Relaxed structures: I4/mmm Mn2Au(001) on Pnma BaBr2(100)

9 cells of Mn2Au(001) on 2 of BaBr2(100), with [100] along [010]; the film is strained by +0.1% and −0.4% in the plane and +0.2% along its normal. The learned potential PET-MAD placed the film on the substrate, for up to three pairs of terminations. DFT then relaxed up to 6 Å on each side of the interface, with the rest of the substrate held and the rest of the film rigid, and the same atoms of each slab alone.

The interface (27 Au, 20 Ba, 40 Br and 54 Mn atoms), relaxed in r2SCAN+rVV10:
141
Lattice="9.8784 0 0 0 9.9239 0 0 0 46.08" pbc="T T F"
Br 1.23 3.157 6.62
Br 6.169 3.157 6.62
Br 1.233 9.135 6.879
Br 6.172 9.135 6.879
Ba 3.701 1.277 7.927
Ba 8.64 1.277 7.927
Ba 1.237 6.182 8.235
Ba 6.176 6.182 8.235
Br 3.708 4.383 9.052
Br 8.647 4.383 9.052
Br 3.709 8.252 9.82
Br 8.648 8.252 9.82
Br 1.233 1.643 10.399
Br 6.173 1.643 10.399
Br 1.234 5.674 11.422
Br 6.173 5.674 11.422
Ba 1.235 8.746 12.249
Ba 6.174 8.746 12.249
Ba 3.704 3.784 12.268
Ba 8.644 3.784 12.268
Br 3.704 0.692 13.133
Br 8.644 0.692 13.133
Br 3.704 6.655 14.087
Br 8.644 6.655 14.087
Br 1.235 3.269 14.55
Br 6.174 3.269 14.55
Br 1.235 9.232 15.504
Br 6.174 9.232 15.504
Ba 3.704 1.178 16.389
Ba 8.644 1.178 16.389
Ba 1.235 6.14 16.369
Ba 6.174 6.14 16.369
Br 3.704 4.269 17.254
Br 8.644 4.269 17.254
Br 3.704 8.231 18.208
Br 8.644 8.231 18.208
Br 1.235 1.693 18.671
Br 6.174 1.693 18.671
Br 1.235 5.654 19.625
Br 6.174 5.654 19.625
Ba 3.704 3.784 20.509
Ba 8.644 3.784 20.509
Ba 1.235 8.746 20.49
Ba 6.174 8.746 20.49
Br 8.644 0.708 21.347
Br 3.705 0.712 21.382
Br 3.705 6.659 22.237
Br 8.644 6.641 22.288
Br 1.183 3.264 22.884
Br 6.229 3.265 22.884
Br 1.18 9.339 23.714
Br 6.228 9.34 23.716
Ba 3.703 1.163 24.648
Ba 1.227 6.172 24.606
Ba 6.185 6.174 24.609
Ba 8.643 1.263 24.662
Br 3.707 4.257 25.504
Br 8.645 4.303 25.744
Br 3.704 7.937 25.723
Br 8.647 7.954 25.985
Mn 3.714 4.321 28.138
Mn 0.446 1.055 28.193
Mn 6.98 1.054 28.194
Mn 0.387 4.33 28.163
Mn 7.04 4.33 28.164
Mn 0.359 7.707 28.206
Mn 3.714 7.713 28.222
Mn 7.066 7.707 28.207
Mn 3.715 1.04 28.276
Mn 2.059 2.7 29.492
Mn 5.367 2.701 29.493
Mn 8.652 2.652 29.513
Mn 2.022 6.009 29.461
Mn 5.405 6.009 29.461
Mn 8.653 5.998 29.54
Mn 2.049 9.335 29.531
Mn 5.377 9.334 29.532
Mn 8.652 9.398 29.555
Au 0.441 1.066 31.001
Au 3.713 1.058 31.005
Au 6.986 1.066 31.001
Au 0.415 4.348 30.98
Au 7.012 4.348 30.981
Au 3.713 4.377 30.952
Au 3.713 7.648 30.969
Au 0.407 7.67 30.992
Au 7.02 7.67 30.992
Mn 2.075 2.717 32.403
Mn 5.352 2.717 32.404
Mn 8.653 2.704 32.41
Mn 2.062 6.012 32.389
Mn 5.365 6.012 32.389
Mn 8.653 6.006 32.409
Mn 2.071 9.315 32.403
Mn 5.356 9.315 32.404
Mn 8.653 9.335 32.411
Mn 0.421 1.052 33.771
Mn 3.713 1.052 33.771
Mn 7.006 1.052 33.771
Mn 0.421 4.36 33.771
Mn 3.713 4.36 33.771
Mn 7.006 4.36 33.771
Mn 0.421 7.668 33.771
Mn 3.713 7.668 33.771
Mn 7.006 7.668 33.771
Au 2.067 2.706 35.2
Au 5.36 2.706 35.2
Au 8.653 2.706 35.2
Au 2.067 6.014 35.2
Au 5.36 6.014 35.2
Au 8.653 6.014 35.2
Au 2.067 9.322 35.2
Au 5.36 9.322 35.2
Au 8.653 9.322 35.2
Mn 0.421 1.052 36.629
Mn 3.713 1.052 36.629
Mn 7.006 1.052 36.629
Mn 0.421 4.36 36.629
Mn 3.713 4.36 36.629
Mn 7.006 4.36 36.629
Mn 0.421 7.668 36.629
Mn 3.713 7.668 36.629
Mn 7.006 7.668 36.629
Mn 2.067 2.706 38.006
Mn 5.36 2.706 38.006
Mn 8.653 2.706 38.006
Mn 2.067 6.014 38.006
Mn 5.36 6.014 38.006
Mn 8.653 6.014 38.006
Mn 2.067 9.322 38.006
Mn 5.36 9.322 38.006
Mn 8.653 9.322 38.006
Au 0.421 1.052 39.435
Au 3.713 1.052 39.435
Au 7.006 1.052 39.435
Au 0.421 4.36 39.435
Au 3.713 4.36 39.435
Au 7.006 4.36 39.435
Au 0.421 7.668 39.435
Au 3.713 7.668 39.435
Au 7.006 7.668 39.435

The strained slab of I4/mmm Mn2Au(001) alone (27 Au and 54 Mn atoms), relaxed in r2SCAN+rVV10:
81
Lattice="9.8784 0 0 0 9.9239 0 0 0 25.6" pbc="T T F"
Mn 0.425 1.03 7.161
Mn 3.717 1.03 7.161
Mn 7.01 1.03 7.161
Mn 0.425 4.338 7.161
Mn 3.717 4.338 7.161
Mn 7.01 4.338 7.161
Mn 0.425 7.646 7.161
Mn 3.717 7.646 7.161
Mn 7.01 7.646 7.161
Mn 2.071 2.684 8.518
Mn 5.364 2.684 8.518
Mn 8.657 2.684 8.518
Mn 2.071 5.992 8.518
Mn 5.364 5.992 8.518
Mn 8.657 5.992 8.518
Mn 2.071 9.3 8.518
Mn 5.364 9.3 8.518
Mn 8.657 9.3 8.518
Au 0.425 1.03 9.977
Au 3.718 1.03 9.977
Au 7.01 1.03 9.977
Au 0.425 4.338 9.977
Au 3.718 4.338 9.977
Au 7.01 4.338 9.977
Au 0.425 7.646 9.977
Au 3.718 7.646 9.977
Au 7.01 7.646 9.977
Mn 2.071 2.684 11.403
Mn 5.364 2.684 11.403
Mn 8.657 2.684 11.403
Mn 2.071 5.992 11.403
Mn 5.364 5.992 11.403
Mn 8.657 5.992 11.403
Mn 2.071 9.3 11.403
Mn 5.364 9.3 11.403
Mn 8.657 9.3 11.403
Mn 0.425 1.03 12.774
Mn 3.717 1.03 12.774
Mn 7.01 1.03 12.774
Mn 0.425 4.338 12.774
Mn 3.717 4.338 12.774
Mn 7.01 4.338 12.774
Mn 0.425 7.646 12.774
Mn 3.717 7.646 12.774
Mn 7.01 7.646 12.774
Au 2.071 2.684 14.203
Au 5.364 2.684 14.203
Au 8.657 2.684 14.203
Au 2.071 5.992 14.203
Au 5.364 5.992 14.203
Au 8.657 5.992 14.203
Au 2.071 9.3 14.203
Au 5.364 9.3 14.203
Au 8.657 9.3 14.203
Mn 0.425 1.03 15.632
Mn 3.717 1.03 15.632
Mn 7.01 1.03 15.632
Mn 0.425 4.338 15.632
Mn 3.717 4.338 15.632
Mn 7.01 4.338 15.632
Mn 0.425 7.646 15.632
Mn 3.717 7.646 15.632
Mn 7.01 7.646 15.632
Mn 2.071 2.684 17.009
Mn 5.364 2.684 17.009
Mn 8.657 2.684 17.009
Mn 2.071 5.992 17.009
Mn 5.364 5.992 17.009
Mn 8.657 5.992 17.009
Mn 2.071 9.3 17.009
Mn 5.364 9.3 17.009
Mn 8.657 9.3 17.009
Au 0.425 1.03 18.438
Au 3.717 1.03 18.438
Au 7.01 1.03 18.438
Au 0.425 4.338 18.438
Au 3.717 4.338 18.438
Au 7.01 4.338 18.438
Au 0.425 7.646 18.438
Au 3.717 7.646 18.438
Au 7.01 7.646 18.438

The interface (27 Au, 20 Ba, 40 Br and 54 Mn atoms), relaxed in r2SCAN+rVV10:
141
Lattice="9.8784 0 0 0 9.9239 0 0 0 48" pbc="T T F"
Br 3.713 6.532 7.141
Br 8.652 6.532 7.141
Br 1.242 9.693 8.009
Br 6.181 9.693 8.009
Ba 1.242 6.434 9.064
Ba 6.181 6.434 9.064
Ba 3.71 1.099 9.45
Ba 8.649 1.099 9.45
Br 3.703 4.207 10.02
Br 8.642 4.207 10.02
Br 3.707 8.261 11.078
Br 8.646 8.261 11.078
Br 1.238 1.682 11.632
Br 6.177 1.682 11.632
Br 1.235 5.663 12.422
Br 6.174 5.663 12.422
Ba 3.704 3.784 13.389
Ba 8.644 3.784 13.389
Ba 1.235 8.746 13.369
Ba 6.174 8.746 13.369
Br 3.704 0.692 14.253
Br 8.644 0.692 14.253
Br 3.704 6.655 15.208
Br 8.644 6.655 15.208
Br 1.235 3.269 15.67
Br 6.174 3.269 15.67
Br 1.235 9.232 16.625
Br 6.174 9.232 16.625
Ba 3.704 1.178 17.509
Ba 8.644 1.178 17.509
Ba 1.235 6.14 17.49
Ba 6.174 6.14 17.49
Br 3.704 4.269 18.374
Br 8.644 4.269 18.374
Br 3.704 8.231 19.328
Br 8.644 8.231 19.328
Br 1.235 1.693 19.791
Br 6.174 1.693 19.791
Br 1.235 5.654 20.745
Br 6.174 5.654 20.745
Ba 3.704 3.784 21.63
Ba 8.644 3.784 21.63
Ba 1.235 8.746 21.61
Ba 6.174 8.746 21.61
Br 3.728 0.677 22.459
Br 8.618 0.677 22.453
Br 3.756 6.585 23.531
Br 8.587 6.587 23.528
Br 1.232 3.28 23.889
Br 6.174 3.297 23.882
Br 1.229 9.199 24.795
Br 6.17 9.105 25.071
Ba 3.722 1.308 25.633
Ba 8.609 1.314 25.62
Ba 1.229 6.222 25.753
Ba 6.167 5.964 26.038
Br 3.455 4.363 26.828
Br 8.878 4.365 26.825
Br 6.168 2.328 27.349
Br 1.22 1.436 27.515
Mn 2.843 4.373 29.521
Mn 9.464 4.373 29.522
Mn 2.862 7.702 29.493
Mn 6.153 7.676 29.498
Mn 9.445 7.704 29.492
Mn 6.151 1.044 29.568
Mn 2.824 1.053 29.621
Mn 9.485 1.053 29.62
Mn 6.154 4.345 29.579
Mn 1.214 6.049 30.807
Mn 4.519 6.037 30.82
Mn 7.787 6.037 30.819
Mn 4.485 9.315 30.838
Mn 7.821 9.315 30.838
Mn 4.468 2.703 30.901
Mn 7.838 2.702 30.901
Mn 1.214 2.768 30.919
Mn 1.214 9.27 30.898
Au 6.153 1.049 32.337
Au 2.868 4.401 32.347
Au 6.153 4.361 32.339
Au 9.438 4.401 32.347
Au 2.876 7.656 32.328
Au 6.153 7.679 32.31
Au 9.43 7.656 32.328
Au 2.84 1.045 32.367
Au 9.466 1.045 32.367
Mn 1.214 2.725 33.763
Mn 4.503 2.711 33.755
Mn 7.803 2.711 33.755
Mn 1.213 6.033 33.754
Mn 4.521 6.025 33.755
Mn 7.785 6.025 33.755
Mn 1.214 9.302 33.766
Mn 4.507 9.319 33.752
Mn 7.799 9.32 33.752
Mn 2.86 1.056 35.126
Mn 6.153 1.056 35.126
Mn 9.445 1.056 35.126
Mn 2.86 4.364 35.126
Mn 6.153 4.364 35.126
Mn 9.445 4.364 35.126
Mn 2.86 7.672 35.126
Mn 6.153 7.672 35.126
Mn 9.445 7.672 35.126
Au 1.213 2.71 36.555
Au 4.506 2.71 36.555
Au 7.799 2.71 36.555
Au 1.213 6.018 36.555
Au 4.506 6.018 36.555
Au 7.799 6.018 36.555
Au 1.213 9.326 36.555
Au 4.506 9.326 36.555
Au 7.799 9.326 36.555
Mn 2.86 1.056 37.984
Mn 6.153 1.056 37.984
Mn 9.445 1.056 37.984
Mn 2.86 4.364 37.984
Mn 6.153 4.364 37.984
Mn 9.445 4.364 37.984
Mn 2.86 7.672 37.984
Mn 6.153 7.672 37.984
Mn 9.445 7.672 37.984
Mn 1.213 2.71 39.361
Mn 4.506 2.71 39.361
Mn 7.799 2.71 39.361
Mn 1.213 6.018 39.361
Mn 4.506 6.018 39.361
Mn 7.799 6.018 39.361
Mn 1.213 9.326 39.361
Mn 4.506 9.326 39.361
Mn 7.799 9.326 39.361
Au 2.86 1.056 40.79
Au 6.153 1.056 40.79
Au 9.445 1.056 40.79
Au 2.86 4.364 40.79
Au 6.153 4.364 40.79
Au 9.445 4.364 40.79
Au 2.86 7.672 40.79
Au 6.153 7.672 40.79
Au 9.445 7.672 40.79

The interface (27 Au, 20 Ba, 40 Br and 54 Mn atoms), relaxed in r2SCAN+rVV10:
141
Lattice="9.8784 0 0 0 9.9239 0 0 0 46.08" pbc="T T F"
Br 1.23 3.157 6.563
Br 6.169 3.157 6.563
Br 1.233 9.135 6.822
Br 6.172 9.135 6.822
Ba 3.701 1.277 7.87
Ba 8.64 1.277 7.87
Ba 1.237 6.182 8.178
Ba 6.176 6.182 8.178
Br 3.708 4.383 8.995
Br 8.647 4.383 8.995
Br 3.709 8.252 9.763
Br 8.648 8.252 9.763
Br 1.233 1.643 10.342
Br 6.173 1.643 10.342
Br 1.234 5.674 11.365
Br 6.173 5.674 11.365
Ba 3.704 3.784 12.211
Ba 8.644 3.784 12.211
Ba 1.235 8.746 12.192
Ba 6.174 8.746 12.192
Br 3.704 0.692 13.076
Br 8.644 0.692 13.076
Br 3.704 6.655 14.031
Br 8.644 6.655 14.031
Br 1.235 3.269 14.493
Br 6.174 3.269 14.493
Br 1.235 9.232 15.448
Br 6.174 9.232 15.448
Ba 3.704 1.178 16.332
Ba 8.644 1.178 16.332
Ba 1.235 6.14 16.313
Ba 6.174 6.14 16.313
Br 3.704 4.269 17.197
Br 8.644 4.269 17.197
Br 3.704 8.231 18.151
Br 8.644 8.231 18.151
Br 1.235 1.693 18.614
Br 6.174 1.693 18.614
Br 1.235 5.654 19.568
Br 6.174 5.654 19.568
Ba 1.235 8.746 20.433
Ba 6.174 8.746 20.433
Ba 3.704 3.784 20.453
Ba 8.644 3.784 20.453
Br 3.695 0.709 21.339
Br 8.66 0.71 21.355
Br 8.669 6.645 22.219
Br 3.681 6.636 22.259
Br 6.147 3.28 22.817
Br 1.28 3.283 22.895
Br 1.29 9.331 23.726
Br 6.146 9.366 23.664
Ba 6.155 6.169 24.521
Ba 3.716 1.215 24.729
Ba 8.66 1.161 24.664
Ba 1.275 6.171 24.674
Br 8.615 4.253 25.53
Br 3.765 4.271 25.719
Br 8.599 7.947 25.725
Br 3.8 7.998 25.966
Au 2.299 1.107 28.208
Au 5.613 1.104 28.199
Au 8.909 1.091 28.236
Au 2.243 4.405 28.269
Au 5.649 4.426 28.273
Au 8.923 4.358 28.279
Au 2.249 7.637 28.298
Au 5.633 7.62 28.292
Au 8.928 7.698 28.326
Mn 0.678 2.683 29.627
Mn 3.962 2.684 29.592
Mn 7.24 2.681 29.61
Mn 3.952 6.011 29.617
Mn 7.265 6.028 29.629
Mn 0.687 9.397 29.623
Mn 3.96 9.408 29.582
Mn 7.232 9.397 29.602
Mn 0.66 6.025 29.652
Mn 2.317 1.073 31.024
Mn 5.605 1.073 31.017
Mn 8.898 1.071 31.032
Mn 2.32 4.364 31.034
Mn 5.603 4.364 31.035
Mn 8.898 4.365 31.026
Mn 2.32 7.7 31.037
Mn 5.602 7.702 31.036
Mn 8.899 7.701 31.034
Au 3.961 2.72 32.448
Au 7.253 2.724 32.449
Au 0.665 6.032 32.446
Au 3.961 6.032 32.446
Au 7.256 6.033 32.443
Au 3.961 9.348 32.446
Au 7.251 9.343 32.447
Au 0.667 2.725 32.452
Au 0.669 9.342 32.451
Mn 2.314 1.071 33.872
Mn 5.607 1.071 33.872
Mn 8.9 1.071 33.872
Mn 2.314 4.379 33.872
Mn 5.607 4.379 33.872
Mn 8.9 4.379 33.872
Mn 2.314 7.687 33.872
Mn 5.607 7.687 33.872
Mn 8.9 7.687 33.872
Mn 0.668 2.725 35.249
Mn 3.96 2.725 35.249
Mn 7.253 2.725 35.249
Mn 0.668 6.033 35.249
Mn 3.96 6.033 35.249
Mn 7.253 6.033 35.249
Mn 0.668 9.341 35.249
Mn 3.96 9.341 35.249
Mn 7.253 9.341 35.249
Au 2.314 1.071 36.678
Au 5.607 1.071 36.678
Au 8.9 1.071 36.678
Au 2.314 4.379 36.678
Au 5.607 4.379 36.678
Au 8.9 4.379 36.678
Au 2.314 7.687 36.678
Au 5.607 7.687 36.678
Au 8.9 7.687 36.678
Mn 0.668 2.725 38.107
Mn 3.96 2.725 38.107
Mn 7.253 2.725 38.107
Mn 0.668 6.033 38.107
Mn 3.96 6.033 38.107
Mn 7.253 6.033 38.107
Mn 0.668 9.341 38.107
Mn 3.96 9.341 38.107
Mn 7.253 9.341 38.107
Mn 2.314 1.071 39.484
Mn 5.607 1.071 39.484
Mn 8.9 1.071 39.484
Mn 2.314 4.379 39.484
Mn 5.607 4.379 39.484
Mn 8.9 4.379 39.484
Mn 2.314 7.687 39.484
Mn 5.607 7.687 39.484
Mn 8.9 7.687 39.484

The strained slab of I4/mmm Mn2Au(001) alone (27 Au and 54 Mn atoms), relaxed in r2SCAN+rVV10:
81
Lattice="9.8784 0 0 0 9.9239 0 0 0 25.6" pbc="T T F"
Au 2.315 1.073 7.214
Au 5.607 1.073 7.214
Au 8.9 1.073 7.214
Au 2.315 4.381 7.214
Au 5.607 4.381 7.214
Au 8.9 4.381 7.214
Au 2.315 7.689 7.214
Au 5.607 7.689 7.214
Au 8.9 7.689 7.214
Mn 0.668 2.727 8.555
Mn 3.961 2.727 8.555
Mn 7.254 2.727 8.555
Mn 0.668 6.035 8.555
Mn 3.961 6.035 8.555
Mn 7.254 6.035 8.555
Mn 0.668 9.343 8.555
Mn 3.961 9.343 8.555
Mn 7.254 9.343 8.555
Mn 2.315 1.073 9.975
Mn 5.607 1.073 9.975
Mn 8.9 1.073 9.975
Mn 2.315 4.381 9.975
Mn 5.607 4.381 9.975
Mn 8.9 4.381 9.975
Mn 2.315 7.689 9.975
Mn 5.607 7.689 9.975
Mn 8.9 7.689 9.975
Au 0.668 2.727 11.391
Au 3.961 2.727 11.391
Au 7.254 2.727 11.391
Au 0.668 6.035 11.391
Au 3.961 6.035 11.391
Au 7.254 6.035 11.391
Au 0.668 9.343 11.391
Au 3.961 9.343 11.391
Au 7.254 9.343 11.391
Mn 2.315 1.073 12.826
Mn 5.607 1.073 12.826
Mn 8.9 1.073 12.826
Mn 2.315 4.381 12.826
Mn 5.607 4.381 12.826
Mn 8.9 4.381 12.826
Mn 2.315 7.689 12.826
Mn 5.607 7.689 12.826
Mn 8.9 7.689 12.826
Mn 0.668 2.727 14.203
Mn 3.961 2.727 14.203
Mn 7.254 2.727 14.203
Mn 0.668 6.035 14.203
Mn 3.961 6.035 14.203
Mn 7.254 6.035 14.203
Mn 0.668 9.343 14.203
Mn 3.961 9.343 14.203
Mn 7.254 9.343 14.203
Au 2.315 1.073 15.632
Au 5.607 1.073 15.632
Au 8.9 1.073 15.632
Au 2.315 4.381 15.632
Au 5.607 4.381 15.632
Au 8.9 4.381 15.632
Au 2.315 7.689 15.632
Au 5.607 7.689 15.632
Au 8.9 7.689 15.632
Mn 0.668 2.727 17.061
Mn 3.961 2.727 17.061
Mn 7.254 2.727 17.061
Mn 0.668 6.035 17.061
Mn 3.961 6.035 17.061
Mn 7.254 6.035 17.061
Mn 0.668 9.343 17.061
Mn 3.961 9.343 17.061
Mn 7.254 9.343 17.061
Mn 2.315 1.073 18.438
Mn 5.607 1.073 18.438
Mn 8.9 1.073 18.438
Mn 2.315 4.381 18.438
Mn 5.607 4.381 18.438
Mn 8.9 4.381 18.438
Mn 2.315 7.689 18.438
Mn 5.607 7.689 18.438
Mn 8.9 7.689 18.438
